Relaxed structures from a DFT study of Li on Zn's site at the I1 stacking fault on (0001) in ZnO (P63mc)

They can include metastable forms and reference structures, such as a clean host or a free molecule. Learned potentials proposed many of the starting structures, and made any amorphous part.

A guest at one site (LiO108Zn107, charge -1), relaxed in r2SCAN:
216
Lattice="9.7068 -5.6042 0 0 11.2085 0 -1.6178 0.934 23.4646" pbc="T T T"
O 8.087 -2.802 1.979
O 3.235 -0.006 1.967
O 6.473 -0.001 1.976
O 1.612 2.805 1.967
O 4.859 2.805 1.967
O 8.091 2.803 1.979
O -0.002 5.605 1.979
O 3.235 5.606 1.976
O 6.473 5.605 1.979
O 1.617 8.404 1.979
O 4.854 8.404 1.979
O -0.002 11.207 1.976
Zn 6.471 -3.737 2.593
Zn 1.622 -0.932 2.583
Zn 4.849 -0.932 2.583
Zn 8.088 -0.934 2.592
Zn 0.004 1.87 2.583
Zn 3.235 1.868 2.561
Zn 6.467 1.87 2.583
Zn 1.618 4.665 2.583
Zn 4.853 4.665 2.583
Zn 8.089 4.67 2.592
Zn 0 7.472 2.593
Zn 3.235 7.471 2.592
O 6.471 -3.736 4.58
O 1.617 -0.935 4.574
O 4.854 -0.935 4.573
O 8.089 -0.934 4.579
O -0.001 1.867 4.574
O 3.236 1.868 4.56
O 6.472 1.867 4.573
O 1.618 4.671 4.574
O 4.853 4.67 4.573
O 8.088 4.67 4.579
O 0 7.472 4.58
O 3.236 7.473 4.579
Zn 4.853 -2.8 5.196
Zn 8.09 -2.803 5.196
Zn 0.001 0 5.193
Zn 3.236 0.003 5.186
Zn 6.47 0 5.193
Zn 1.621 2.8 5.186
Zn 4.85 2.8 5.186
Zn 8.087 2.801 5.196
Zn 0.001 5.603 5.196
Zn 3.236 5.603 5.193
Zn 6.47 5.603 5.196
Zn 1.618 8.408 5.196
O 4.853 -2.802 7.179
O 8.088 -2.802 7.179
O 0 -0.001 7.177
O 3.236 0 7.172
O 6.471 0 7.177
O 1.618 2.801 7.172
O 4.853 2.801 7.172
O 8.088 2.802 7.179
O 0 5.604 7.179
O 3.236 5.604 7.177
O 6.471 5.604 7.179
O 1.618 8.406 7.179
Zn 6.47 -3.737 7.804
Zn 1.619 -0.933 7.802
Zn 4.852 -0.933 7.803
Zn 8.088 -0.934 7.803
Zn 0.001 1.868 7.8
Zn 3.236 1.867 7.799
Zn 6.47 1.868 7.803
Zn 1.618 4.669 7.8
Zn 4.853 4.668 7.802
Zn 8.089 4.67 7.804
Zn 0 7.473 7.804
Zn 3.235 7.472 7.804
O 1.618 -0.933 9.781
O 4.854 -0.935 9.782
O 8.089 -0.934 9.782
O -0.001 1.867 9.779
O 3.236 1.867 9.778
O 6.472 1.867 9.782
O 1.618 4.67 9.779
O 4.853 4.669 9.781
O 8.088 4.669 9.783
O 0 7.474 9.783
O 3.235 7.473 9.783
O 6.47 7.471 9.783
Zn 4.853 -2.802 10.419
Zn 8.088 -2.803 10.415
Zn -0.001 -0.001 10.415
Zn 3.237 0 10.415
Zn 6.472 -0.001 10.418
Zn 1.618 2.802 10.41
Zn 4.854 2.801 10.415
Zn 8.088 2.802 10.419
Zn 0 5.605 10.415
Zn 3.235 5.605 10.415
Zn 6.47 5.603 10.418
Zn 1.618 8.408 10.418
O 4.853 -2.802 12.398
O 8.087 -2.804 12.393
O 3.237 -0.001 12.393
O 6.472 -0.001 12.397
O 1.618 2.802 12.388
O 4.855 2.8 12.393
O 8.088 2.802 12.398
O 0 5.606 12.393
O 3.235 5.606 12.393
O 6.469 5.603 12.397
O 1.617 8.408 12.397
O -0.002 11.207 12.393
Zn 3.235 -1.868 13.04
Zn 6.471 -1.869 13.039
Zn 1.617 0.933 13.029
Zn 4.854 0.933 13.038
Zn 8.089 0.933 13.039
Zn -0.001 3.736 13.028
Zn 3.236 3.736 13.028
Zn 6.47 3.735 13.04
Zn 1.617 6.539 13.037
Zn 4.852 6.538 13.039
Zn 8.088 6.537 13.037
Zn -0.001 9.341 13.039
O 3.235 -1.868 15.01
O 6.471 -1.869 15.01
O 1.617 0.932 14.995
O 4.853 0.933 15.007
O 8.089 0.934 15.01
O -0.002 3.736 14.995
O 3.236 3.736 14.995
O 6.47 3.735 15.01
O 1.617 6.538 15.007
O 4.852 6.538 15.01
O 8.088 6.538 15.007
O -0.001 9.34 15.01
Zn 1.617 2.802 15.643
Zn 4.853 -2.803 15.657
Zn 8.094 -2.801 15.654
Zn 0.003 0.003 15.654
Zn 3.231 0.003 15.654
Zn 6.47 0 15.655
Zn 4.847 2.803 15.654
Zn 8.088 2.802 15.657
Zn 0.001 5.598 15.654
Zn 3.234 5.598 15.654
Zn 6.471 5.604 15.655
Zn 1.617 8.405 15.655
O 4.853 -2.803 17.625
O 8.094 -2.803 17.617
O 0.002 0.004 17.617
O 3.233 0.004 17.617
O 6.473 -0.002 17.624
O 1.617 2.802 17.594
O 4.848 2.801 17.617
O 8.089 2.802 17.625
O 0.002 5.6 17.617
O 3.232 5.6 17.617
O 6.469 5.603 17.624
O 1.617 8.408 17.624
Zn 8.092 -4.668 18.264
Zn 3.235 -1.859 18.267
Zn 6.48 -1.873 18.267
Zn 4.849 0.936 18.264
Zn 8.097 0.928 18.267
Zn 1.617 0.956 18.304
Zn 0.019 3.725 18.304
Zn 3.216 3.725 18.304
Zn 6.462 3.731 18.267
Zn 1.617 6.534 18.264
Zn 4.845 6.533 18.267
Zn 0 9.35 18.267
O 3.241 -1.862 20.237
O 6.473 -1.876 20.237
O 1.617 0.931 20.234
O 4.865 0.927 20.234
O 8.097 0.936 20.237
O -0.003 3.737 20.234
O 3.238 3.737 20.234
O 6.468 3.728 20.237
O 4.845 6.54 20.237
O 8.077 6.531 20.234
O 1.617 6.552 20.234
O -0.006 9.346 20.237
Zn 4.853 -2.803 20.861
Zn 8.131 -2.796 20.852
Zn 0.026 0.033 20.852
Zn 3.209 0.033 20.852
Zn 6.479 -0.005 20.857
Li 1.617 2.802 20.863
Zn 4.811 2.808 20.852
Zn 8.088 2.802 20.862
Zn 0.015 5.564 20.852
Zn 3.219 5.564 20.852
Zn 6.462 5.599 20.857
Zn 1.617 8.416 20.857
O 4.853 -2.802 22.844
O 8.082 -2.803 22.842
O 3.239 -0.006 22.842
O 6.471 0 22.841
O 1.617 2.802 22.844
O 4.86 2.801 22.841
O 8.089 2.802 22.844
O -0.003 5.61 22.842
O 3.238 5.61 22.841
O 6.471 5.604 22.841
O 1.618 8.407 22.841
O -0.004 11.203 22.842
Zn 1.618 0.966 23.418
Zn 0.028 3.72 23.418
Zn 3.207 3.72 23.418
Zn 3.234 -1.865 23.455
Zn 6.474 -1.869 23.455
Zn -1.614 0.936 23.45
Zn 4.849 0.936 23.45
Zn 6.468 3.735 23.455
Zn -1.616 6.535 23.455
Zn 1.618 6.534 23.45
Zn 4.851 6.535 23.455
Zn 0.001 9.343 23.455

A guest at one site (LiO108Zn107, charge -1), relaxed in r2SCAN:
216
Lattice="9.7068 -5.6042 0 0 11.2085 0 -1.6178 0.934 23.4646" pbc="T T T"
Zn 4.845 -2.797 -0.002
Li 0 0 0.005
Zn 6.471 0 0.003
Zn 4.862 2.807 -0.002
Zn 0 5.594 -0.002
Zn 3.235 5.604 0.003
O 4.853 -2.802 1.982
O 8.084 -2.797 1.983
O 0 0 1.986
O 3.242 0 1.983
O 6.471 0 1.986
O 1.621 2.807 1.983
O 4.853 2.802 1.982
O 8.086 2.795 1.983
O 0 5.603 1.982
O 3.235 5.604 1.986
O 6.464 5.604 1.983
O 1.62 8.4 1.983
Zn 6.475 -3.739 2.591
Zn 1.59 -0.918 2.559
Zn 4.85 -0.934 2.596
Zn 8.09 -0.937 2.596
Zn 0 1.835 2.559
Zn 3.232 1.866 2.591
Zn 6.473 1.87 2.596
Zn 1.616 4.667 2.596
Zn 4.856 4.67 2.596
Zn 8.116 4.686 2.56
Zn 0 7.476 2.591
Zn 3.233 7.474 2.596
O 6.47 -3.736 4.582
O 1.623 -0.938 4.572
O 4.856 -0.935 4.584
O 8.089 -0.932 4.584
O 0 1.874 4.572
O 3.237 1.869 4.582
O 6.469 1.866 4.584
O 1.618 4.672 4.584
O 4.851 4.669 4.584
O 8.084 4.667 4.572
O 0 7.47 4.582
O 3.237 7.47 4.584
Zn 4.854 -2.803 5.197
Zn 8.093 -2.805 5.189
Zn 0 0 5.166
Zn 3.231 -0.003 5.188
Zn 6.471 0 5.199
Zn 1.614 2.799 5.189
Zn 4.853 2.801 5.197
Zn 8.089 2.807 5.189
Zn 0 5.605 5.197
Zn 3.236 5.604 5.199
Zn 6.475 5.602 5.189
Zn 1.618 8.411 5.189
O 4.853 -2.802 7.184
O 8.088 -2.802 7.179
O 0 -0.001 7.165
O 3.236 0 7.179
O 6.471 0 7.185
O 1.618 2.802 7.179
O 4.853 2.802 7.184
O 8.089 2.801 7.179
O 0 5.604 7.184
O 3.235 5.604 7.185
O 6.47 5.604 7.179
O 1.618 8.405 7.179
Zn 6.472 -3.737 7.798
Zn 1.615 -0.933 7.792
Zn 4.852 -0.934 7.801
Zn 8.089 -0.936 7.801
Zn 0 1.864 7.792
Zn 3.234 1.867 7.799
Zn 6.472 1.869 7.801
Zn 1.617 4.668 7.801
Zn 4.855 4.67 7.801
Zn 8.092 4.672 7.792
Zn 0 7.473 7.799
Zn 3.234 7.473 7.801
O 6.472 -3.737 9.782
O 1.618 -0.934 9.777
O 4.854 -0.934 9.784
O 8.089 -0.934 9.784
O 0 1.867 9.777
O 3.235 1.867 9.782
O 6.471 1.868 9.784
O 1.617 4.67 9.784
O 4.853 4.67 9.784
O 8.09 4.67 9.777
O 0 7.473 9.783
O 3.236 7.472 9.784
Zn 4.854 -2.803 10.41
Zn 8.09 -2.803 10.408
Zn 0.001 -0.001 10.406
Zn 3.235 -0.001 10.409
Zn 6.471 0 10.411
Zn 1.617 2.801 10.409
Zn 4.852 2.801 10.411
Zn 8.089 2.803 10.409
Zn 0 5.605 10.411
Zn 3.235 5.604 10.411
Zn 6.472 5.603 10.408
Zn 1.618 8.407 10.409
O 4.853 -2.802 12.394
O 8.089 -2.801 12.392
O 0.001 -0.001 12.391
O 3.236 -0.001 12.394
O 6.471 0.001 12.395
O 1.618 2.802 12.393
O 4.852 2.801 12.395
O 8.089 2.802 12.393
O 0 5.606 12.395
O 3.234 5.604 12.395
O 6.47 5.603 12.392
O 1.618 8.406 12.394
Zn 8.089 -4.671 13.022
Zn 3.236 -1.868 13.03
Zn 6.471 -1.868 13.027
Zn 1.618 0.934 13.027
Zn 4.853 0.933 13.031
Zn 8.089 0.935 13.03
Zn 0.001 3.737 13.027
Zn 3.235 3.736 13.03
Zn 6.47 3.735 13.027
Zn 1.618 6.539 13.031
Zn 4.853 6.538 13.027
Zn 0 9.34 13.027
O 8.089 -4.671 14.996
O 3.234 -1.868 15.004
O 6.469 -1.867 15.001
O 1.619 0.935 15
O 4.853 0.934 15.005
O 8.089 0.933 15.005
O 0.001 3.737 15.001
O 3.236 3.736 15.005
O 6.471 3.734 15.001
O 1.617 6.538 15.005
O 4.851 6.539 15.001
O 0 9.338 15
Zn 4.853 -2.802 15.644
Zn 8.089 -2.802 15.635
Zn 0 0 15.636
Zn 3.235 0 15.646
Zn 6.471 -0.001 15.646
Zn 1.617 2.802 15.644
Zn 4.853 2.802 15.646
Zn 8.089 2.802 15.644
Zn 0 5.604 15.646
Zn 3.236 5.604 15.646
Zn 6.471 5.604 15.635
Zn 1.617 8.406 15.646
O 4.853 -2.802 17.614
O 8.089 -2.801 17.602
O 0.001 -0.001 17.602
O 3.235 0 17.616
O 6.471 0 17.616
O 1.618 2.802 17.614
O 4.853 2.802 17.616
O 8.089 2.802 17.614
O 0 5.604 17.616
O 3.235 5.604 17.616
O 6.47 5.603 17.602
O 1.617 8.406 17.616
Zn 8.089 -4.67 18.25
Zn 3.236 -1.868 18.262
Zn 6.475 -1.872 18.261
Zn 1.612 0.932 18.261
Zn 4.853 0.934 18.263
Zn 8.089 0.935 18.262
Zn -0.005 3.732 18.261
Zn 3.235 3.736 18.262
Zn 6.472 3.742 18.261
Zn 1.617 6.538 18.263
Zn 4.858 6.537 18.261
Zn -0.002 9.346 18.261
O 8.088 -4.67 20.201
O 3.233 -1.867 20.231
O 6.473 -1.873 20.224
O 1.612 0.934 20.224
O 4.853 0.934 20.232
O 8.088 0.932 20.23
O -0.003 3.732 20.224
O 3.237 3.737 20.23
O 6.473 3.74 20.224
O 1.617 6.538 20.232
O 4.858 6.538 20.224
O -0.003 9.345 20.224
Zn 4.856 -2.804 20.871
Zn 8.088 -2.825 20.911
Zn -0.02 0.011 20.911
Zn 3.226 0.004 20.874
Zn 6.471 -0.01 20.873
Zn 1.614 2.8 20.871
Zn 4.861 2.807 20.874
Zn 8.088 2.806 20.871
Zn -0.001 5.594 20.874
Zn 3.244 5.609 20.873
Zn 6.49 5.615 20.911
Zn 1.609 8.411 20.874
O 4.841 -2.796 22.84
O 8.089 -2.8 22.84
O 0.002 -0.002 22.84
O 3.233 0.008 22.844
O 6.465 -0.006 22.843
O 1.629 2.809 22.84
O 4.861 2.8 22.844
O 8.089 2.788 22.84
O 0.005 5.598 22.844
O 3.238 5.612 22.844
O 6.468 5.603 22.84
O 1.609 8.404 22.844
Zn 6.497 -1.902 23.458
Zn 1.575 0.928 23.458
Zn -0.027 3.702 23.458
Zn 6.487 3.776 23.458
Zn 4.895 6.532 23.458
Zn -0.016 9.38 23.458
